Relaxed crystal structures

TaNbRe2 (Fm-3m), relaxed in r2SCAN:
{"group": "Fm-3m", "cell": {"a": 6.377}, "sites": [["Ta", "4a", 0, 0, 0], ["Nb", "4b", 0.5, 0.5, 0.5], ["Re", "8c", 0.25, 0.25, 0.25]]}

TaVRe2 (Fm-3m), relaxed in r2SCAN:
{"group": "Fm-3m", "cell": {"a": 6.222}, "sites": [["Ta", "4a", 0, 0, 0], ["V", "4b", 0.5, 0.5, 0.5], ["Re", "8c", 0.25, 0.25, 0.25]]}

TaVTc2 (Fm-3m), relaxed in r2SCAN:
{"group": "Fm-3m", "cell": {"a": 6.19}, "sites": [["Ta", "4a", 0, 0, 0], ["V", "4b", 0.5, 0.5, 0.5], ["Tc", "8c", 0.25, 0.25, 0.25]]}

TaMoRe2 (Fm-3m), relaxed in r2SCAN:
{"group": "Fm-3m", "cell": {"a": 6.309}, "sites": [["Ta", "4a", 0, 0, 0], ["Mo", "4b", 0.5, 0.5, 0.5], ["Re", "8c", 0.25, 0.25, 0.25]]}

TaWRe2 (Fm-3m), relaxed in r2SCAN:
{"group": "Fm-3m", "cell": {"a": 6.315}, "sites": [["Ta", "4a", 0, 0, 0], ["W", "4b", 0.5, 0.5, 0.5], ["Re", "8c", 0.25, 0.25, 0.25]]}

TaVMn2 (Fm-3m), relaxed in r2SCAN:
{"group": "Fm-3m", "cell": {"a": 5.912}, "sites": [["Ta", "4a", 0, 0, 0], ["V", "4b", 0.5, 0.5, 0.5], ["Mn", "8c", 0.25, 0.25, 0.25]]}

TiTaRe2 (Fm-3m), relaxed in r2SCAN:
{"group": "Fm-3m", "cell": {"a": 6.296}, "sites": [["Ta", "4a", 0, 0, 0], ["Ti", "4b", 0.5, 0.5, 0.5], ["Re", "8c", 0.25, 0.25, 0.25]]}

Ta2WFe (Fm-3m), relaxed in r2SCAN:
{"group": "Fm-3m", "cell": {"a": 6.302}, "sites": [["W", "4a", 0, 0, 0], ["Fe", "4b", 0.5, 0.5, 0.5], ["Ta", "8c", 0.25, 0.25, 0.25]]}

Ta2NbRh (Fm-3m), relaxed in revTPSS:
{"group": "Fm-3m", "cell": {"a": 6.397}, "sites": [["Nb", "4a", 0, 0, 0], ["Rh", "4b", 0.5, 0.5, 0.5], ["Ta", "8c", 0.25, 0.25, 0.25]]}

Ta2VRh (Fm-3m), relaxed in revTPSS:
{"group": "Fm-3m", "cell": {"a": 6.262}, "sites": [["V", "4a", 0, 0, 0], ["Rh", "4b", 0.5, 0.5, 0.5], ["Ta", "8c", 0.25, 0.25, 0.25]]}

Ta2NbRh (Fm-3m), relaxed in r2SCAN:
{"group": "Fm-3m", "cell": {"a": 6.432}, "sites": [["Nb", "4a", 0, 0, 0], ["Rh", "4b", 0.5, 0.5, 0.5], ["Ta", "8c", 0.25, 0.25, 0.25]]}
